Relaxed structures: P-1 In4Sn3O12(001) on R-3 MgPdF6(0001)

2 cells of In4Sn3O12(001) on 4 of MgPdF6(0001), with [110] along [1-100]; the film is strained by +4.7% and +2.2% in the plane and −3.2% along its normal. The learned potential PET-MAD placed the film on the substrate, for up to three pairs of terminations. DFT then relaxed up to 6 Å on each side of the interface, with the rest of the substrate held and the rest of the film rigid, and the same atoms of each slab alone.

The interface (96 F, 32 In, 16 Mg, 96 O, 16 Pd and 24 Sn atoms), relaxed in r2SCAN+rVV10:
280
Lattice="-7.2885 -4.208 0 4.859 -8.416 0 0 0 53.76" pbc="T T F"
F -1.681 -11.185 6.636
F 0.985 -9.843 6.602
F -1.829 -8.54 6.573
F -4.111 -6.977 6.636
F 0.881 -6.87 6.628
F 3.22 -5.705 6.647
F -1.444 -5.635 6.602
F -4.259 -4.332 6.573
F -1.549 -2.662 6.628
F 0.79 -1.497 6.647
F 3.28 -8.428 6.684
F 0.851 -4.22 6.684
Mg 0.042 -11.19 7.56
Mg -2.387 -6.982 7.56
Pd -2.565 -9.896 7.703
Pd -4.995 -5.688 7.703
Pd 0.127 -5.561 7.707
Pd -2.302 -1.354 7.707
F -0.838 -9.855 8.774
F -3.264 -8.402 8.781
F -0.806 -7.052 8.766
F -3.267 -5.646 8.774
F -5.694 -4.194 8.781
F -3.236 -2.844 8.766
F -3.23 -11.211 8.922
F 1.614 -8.508 8.891
F -5.659 -7.003 8.922
F 1.633 -5.569 8.896
F -0.816 -4.3 8.891
F -0.796 -1.361 8.896
Mg 0.036 -8.408 10.028
Mg -2.394 -4.2 10.028
Mg 4.833 -8.424 10.067
Mg 2.404 -4.216 10.067
F -1.556 -11.27 11.165
F 0.736 -9.849 11.165
F -1.609 -8.336 11.165
F 3.25 -8.336 11.165
F -3.986 -7.062 11.165
F 0.874 -7.062 11.165
F -1.694 -5.641 11.165
F 3.165 -5.641 11.165
F -4.039 -4.128 11.165
F 0.82 -4.128 11.165
F -1.556 -2.854 11.165
F 0.736 -1.433 11.165
Pd -2.429 -7.013 12.28
Pd 2.43 -7.013 12.28
Pd -4.859 -2.805 12.28
Pd 0 -2.805 12.28
F -0.82 -9.898 13.396
F -3.165 -8.385 13.396
F 1.694 -8.385 13.396
F -0.874 -6.965 13.396
F 3.986 -6.965 13.396
F -3.25 -5.69 13.396
F 1.609 -5.69 13.396
F -5.595 -4.177 13.396
F -0.736 -4.177 13.396
F -3.303 -2.757 13.396
F 1.556 -2.756 13.396
F -0.82 -1.482 13.396
Mg -2.43 -9.819 14.534
Mg -4.859 -5.611 14.534
Mg 0 -5.611 14.534
Mg -2.429 -1.403 14.534
F -1.694 -11.252 15.672
F -4.039 -9.739 15.672
F 0.82 -9.739 15.672
F -1.556 -8.465 15.672
F 3.303 -8.465 15.672
F -4.123 -7.044 15.672
F 0.736 -7.044 15.672
F -6.468 -5.531 15.672
F -1.609 -5.531 15.672
F -3.986 -4.257 15.672
F 0.873 -4.257 15.672
F -1.694 -2.836 15.672
Pd 0 -8.416 16.787
Pd -2.43 -4.208 16.787
Pd 2.429 -4.208 16.787
Pd 0 0 16.787
F -0.71 -9.784 17.926
F -3.299 -8.38 17.898
F 1.535 -8.347 17.929
F -0.809 -7.11 17.926
F 4.019 -7.08 17.863
F -3.18 -5.573 17.887
F 1.682 -5.574 17.905
F -5.732 -4.201 17.89
F -0.866 -4.141 17.886
F -3.275 -2.906 17.909
F 1.631 -2.88 17.899
F -0.731 -1.372 17.89
Mg -2.451 -7 19.044
Mg 2.454 -6.992 19.056
Mg -4.9 -2.895 19.086
Mg 0.042 -2.781 19.05
F -1.777 -11.155 20.032
F 3.202 -8.508 20.098
F -1.54 -5.626 20.094
F -1.604 -2.746 20.113
F 0.86 -9.807 20.204
F -4.003 -6.928 20.175
F 3.142 -5.592 20.233
F 0.757 -4.227 20.212
F -1.633 -8.439 20.282
F -6.388 -5.695 20.265
F 0.812 -6.986 20.366
F -4.174 -4.165 20.36
Pd -2.562 -9.917 21.312
Pd -2.323 -1.435 21.299
Mg -0.005 -8.492 21.43
Pd -4.846 -5.696 21.419
Pd -0.064 -5.493 21.353
F 3.88 -7.082 22.213
F -0.957 -4.074 22.212
F -0.899 -9.989 22.254
F 1.672 -8.545 22.415
F -5.49 -7.125 22.407
F -0.811 -7.008 22.395
F -3.138 -2.697 22.495
F -0.81 -1.443 22.483
F -3.088 -8.65 22.625
F -3.319 -5.668 22.621
F 1.284 -5.463 22.655
F -5.667 -4.575 22.732
Mg -2.522 -4.172 23.59
O -1.993 -11.463 24.314
O -1.227 -5.348 24.425
In 0.014 -0.87 24.417
O -0.129 -8.99 24.578
In -1.518 -7.433 24.576
O 0.711 -2.85 24.833
O -3.564 -3.519 25.162
O 2.023 -6.037 25.28
Sn -0.45 -10.906 25.37
Sn 0.417 -4.806 25.444
O -3.263 -7.768 25.55
O -1.691 -1.009 25.65
In 1.486 -8.084 25.798
In -4.787 -6.39 25.99
O -0.292 -6.853 26.329
O -6.049 -4.705 26.256
In -3.823 -9.488 26.814
O 0.677 -9.963 26.897
O 1.763 -3.949 26.925
In -2.354 -2.75 26.88
O -2.038 -10.653 26.981
O -0.931 -4.341 27.075
O 2.705 -7.511 27.517
O -3.494 -5.627 27.515
Sn 4.658 -8.357 27.69
Sn -1.51 -6.245 27.841
O -0.65 -1.849 28.217
O -1.874 -8.177 28.286
In -0.553 -9.906 28.55
In 0.692 -3.701 28.614
O -5.859 -3.786 28.924
O -4.272 -9.43 29.017
O 0.216 -5.91 28.963
O -3.021 -3.131 28.969
Sn 1.988 -6.95 29.406
Sn -4.113 -4.832 29.358
O 0.869 -8.701 29.801
O 3.685 -8.086 29.828
O -5.205 -6.597 29.801
O -2.389 -5.982 29.828
In -2.867 -8.151 30.166
In -1.653 -1.839 30.166
O -1.476 -9.927 30.436
O -0.262 -3.615 30.436
In -1.929 -11.903 31.128
In -0.714 -5.591 31.128
O 1.336 -6.433 31.268
O -4.738 -4.329 31.268
Sn 0.083 -9.063 31.689
Sn 1.297 -2.751 31.689
O -4.231 -8.232 31.778
O -1.376 -7.599 31.832
O -3.016 -1.92 31.778
O -0.161 -1.288 31.832
O 3.806 -7.149 32.74
O -2.268 -5.045 32.74
O -0.633 -10.728 32.788
O 0.582 -4.415 32.788
Sn 2.346 -5.685 32.883
Sn -3.728 -3.581 32.883
O 1.096 -8.314 33.305
O -4.978 -6.21 33.305
In 3.148 -9.157 33.44
In -2.926 -7.053 33.44
O -3.381 -9.028 34.134
O -2.167 -2.716 34.134
In -1.991 -10.804 34.403
In -0.777 -4.492 34.403
O -1.251 -6.661 34.739
O -0.036 -0.349 34.739
O 1.561 -6.044 34.772
O -4.513 -3.94 34.772
Sn 0.448 -7.789 35.183
Sn -5.626 -5.685 35.183
O -0.558 -9.594 35.528
O 0.657 -3.282 35.528
O 2.205 -8.82 35.742
O -3.869 -6.716 35.742
In -4.406 -8.931 35.998
In -3.191 -2.619 35.998
O -3.071 -10.752 36.272
O -1.856 -4.44 36.272
Sn 3.877 -8.448 37.002
O -0.247 -7.258 37.042
Sn -2.197 -6.344 37.002
O -6.321 -5.154 37.042
In -1.338 -9.814 37.531
In -0.123 -3.502 37.531
O -2.852 -8.283 37.68
O 1.719 -4.774 37.705
O -4.355 -2.67 37.705
O -1.637 -1.971 37.68
O -2.196 -11.595 38.56
O 2.374 -8.086 38.587
O -3.699 -5.982 38.587
O -0.982 -5.283 38.56
In 0.859 -6.555 38.734
In -5.215 -4.451 38.734
O -0.232 -9.115 39.226
O 0.983 -2.803 39.226
Sn 1.72 -10.024 39.265
Sn -4.354 -7.921 39.265
O 2.59 -5.617 39.991
O -3.483 -3.513 39.991
In 3.927 -7.435 40.265
In -2.147 -5.331 40.265
O -2.681 -7.546 40.525
O -1.466 -1.234 40.525
O 0.078 -6.773 40.737
O -5.996 -4.669 40.737
Sn -0.925 -8.579 41.084
Sn 0.29 -2.267 41.084
O -2.041 -10.323 41.495
O 0.774 -9.707 41.522
O -5.299 -7.603 41.522
O -0.826 -4.011 41.495
In 1.511 -5.564 41.86
In -4.563 -3.46 41.86
O 2.911 -7.329 42.143
O -3.163 -5.225 42.143
In 2.47 -9.309 42.826
In -3.604 -7.205 42.826
O -1.548 -7.987 42.971
O -0.334 -1.675 42.971
Sn -2.794 -10.734 43.347
Sn -1.579 -4.422 43.347
O 0.169 -5.644 43.442
O -5.904 -3.54 43.442
O -4.207 -9.217 43.581
O -2.993 -2.905 43.581
O 0.901 -8.733 44.345
O -5.172 -6.629 44.345
O 3.812 -8.117 44.529
O -2.261 -6.013 44.529
Sn -0.513 -7.264 44.659
Sn -6.587 -5.16 44.659
O -1.766 -10.022 44.954
O -0.551 -3.71 44.954
In 0.282 -10.741 45.053
In 1.496 -4.429 45.053
O 1.023 -6.374 45.799
O -5.05 -4.27 45.799
In 2.423 -7.916 46.105
In -3.651 -5.812 46.105
O 1.827 -9.974 46.467
Sn -2.761 -9.218 46.506
O -4.247 -7.87 46.467
O -1.335 -7.859 46.472
Sn -1.546 -2.906 46.506
O -0.12 -1.547 46.472
O 3.663 -6.593 47.193
O -2.411 -4.489 47.193

The strained slab of P-1 In4Sn3O12(001) alone (32 In, 96 O and 24 Sn atoms), relaxed in r2SCAN+rVV10:
152
Lattice="-7.2885 -4.208 0 4.859 -8.416 0 0 0 38.4" pbc="T T F"
O -1.881 -11.884 7.613
O -0.666 -5.572 7.613
O -0.272 -9.163 8.141
O 0.943 -2.851 8.14
In -1.382 -7.388 8.218
In -0.167 -1.076 8.217
Sn -0.664 -11.048 8.938
Sn 0.551 -4.736 8.938
O 2.087 -6.068 9.035
O -3.987 -3.965 9.035
O -3.228 -7.653 9.053
O -2.013 -1.341 9.052
In 1.404 -8.219 9.466
In -4.67 -6.115 9.466
O -0.299 -7.004 10.004
O -6.373 -4.9 10.004
In -3.79 -9.311 10.427
In -2.576 -2.998 10.427
O -2.154 -10.725 10.505
O 0.559 -10.077 10.467
O -0.94 -4.412 10.505
O 1.775 -3.766 10.467
O 2.604 -7.77 11.167
O -3.469 -5.665 11.166
Sn 4.564 -8.398 11.441
Sn -1.51 -6.293 11.441
O -1.961 -8.241 11.864
O -0.747 -1.929 11.863
In -0.596 -9.966 12.142
In 0.619 -3.654 12.142
O 0.183 -5.908 12.555
O 3.001 -5.31 12.575
O -5.891 -3.804 12.555
O -3.073 -3.206 12.575
Sn 1.929 -6.997 12.983
Sn -4.145 -4.893 12.983
O 0.839 -8.753 13.409
O 3.655 -8.138 13.436
O -5.234 -6.649 13.409
O -2.419 -6.034 13.436
In -2.897 -8.203 13.775
In -1.683 -1.891 13.775
O -1.506 -9.979 14.045
O -0.291 -3.667 14.045
In -1.959 -11.954 14.737
In -0.744 -5.642 14.737
O 1.306 -6.484 14.876
O -4.768 -4.38 14.876
Sn 0.053 -9.115 15.297
Sn 1.267 -2.803 15.297
O -4.261 -8.283 15.387
O -1.406 -7.651 15.441
O -3.046 -1.971 15.387
O -0.191 -1.339 15.441
O 3.776 -7.201 16.348
O -2.298 -5.097 16.348
O -0.662 -10.779 16.396
O 0.552 -4.467 16.396
Sn 2.316 -5.737 16.492
Sn -3.758 -3.633 16.492
O 1.066 -8.365 16.913
O -5.008 -6.261 16.913
In 3.118 -9.209 17.049
In -2.956 -7.105 17.049
O -3.411 -9.079 17.743
O -2.196 -2.767 17.743
In -2.021 -10.856 18.012
In -0.806 -4.544 18.012
O -1.281 -6.712 18.347
O -0.066 -0.4 18.347
O 1.531 -6.096 18.38
O -4.543 -3.992 18.38
Sn 0.418 -7.84 18.792
Sn -5.656 -5.736 18.792
O -0.588 -9.645 19.136
O 0.627 -3.333 19.136
O 2.175 -8.871 19.351
O -3.899 -6.768 19.351
In -4.436 -8.983 19.607
In -3.221 -2.671 19.607
O -3.101 -10.803 19.881
O -1.886 -4.491 19.881
Sn 3.847 -8.5 20.61
Sn -2.226 -6.396 20.61
O -0.277 -7.309 20.651
O -6.351 -5.205 20.651
In -1.368 -9.866 21.14
In -0.153 -3.554 21.14
O -2.881 -8.335 21.289
O 1.689 -4.825 21.313
O -4.385 -2.721 21.313
O -1.667 -2.023 21.289
O -2.226 -11.646 22.169
O 2.345 -8.138 22.195
O -3.729 -6.034 22.195
O -1.012 -5.334 22.169
In 0.829 -6.606 22.343
In -5.244 -4.502 22.343
O -0.262 -9.167 22.834
O 0.953 -2.855 22.834
Sn 1.69 -10.076 22.873
Sn -4.384 -7.972 22.873
O 2.561 -5.668 23.599
O -3.513 -3.564 23.599
In 3.897 -7.487 23.874
In -2.176 -5.383 23.874
O -2.711 -7.598 24.134
O -1.496 -1.286 24.134
O 0.048 -6.825 24.345
O -6.025 -4.721 24.345
Sn -0.955 -8.631 24.692
Sn 0.26 -2.318 24.692
O -2.071 -10.374 25.103
O 0.745 -9.759 25.13
O -0.856 -4.062 25.103
O 1.959 -3.447 25.13
In 1.481 -5.616 25.469
In -4.593 -3.512 25.469
O 2.881 -7.381 25.752
O -3.193 -5.277 25.752
In 2.44 -9.361 26.435
In -3.634 -7.257 26.435
O -1.578 -8.038 26.579
O -0.363 -1.726 26.579
Sn -2.824 -10.786 26.956
Sn -1.609 -4.473 26.956
O 0.14 -5.695 27.051
O -5.934 -3.591 27.051
O -4.237 -9.268 27.189
O -3.023 -2.956 27.189
O 0.871 -8.785 27.953
O -5.202 -6.681 27.953
O 3.782 -8.169 28.137
O -2.291 -6.065 28.137
Sn -0.543 -7.315 28.268
Sn -6.617 -5.211 28.268
O -1.796 -10.073 28.563
O -0.581 -3.761 28.563
In 0.252 -10.792 28.661
In 1.467 -4.48 28.661
O 0.993 -6.426 29.408
O -5.08 -4.322 29.408
In 2.393 -7.968 29.713
In -3.681 -5.864 29.713
O 1.797 -10.025 30.076
Sn -2.791 -9.269 30.115
O -4.277 -7.921 30.076
O -1.365 -7.911 30.081
Sn -1.576 -2.957 30.115
O -0.15 -1.599 30.081
O 3.633 -6.644 30.801
O -2.441 -4.54 30.801
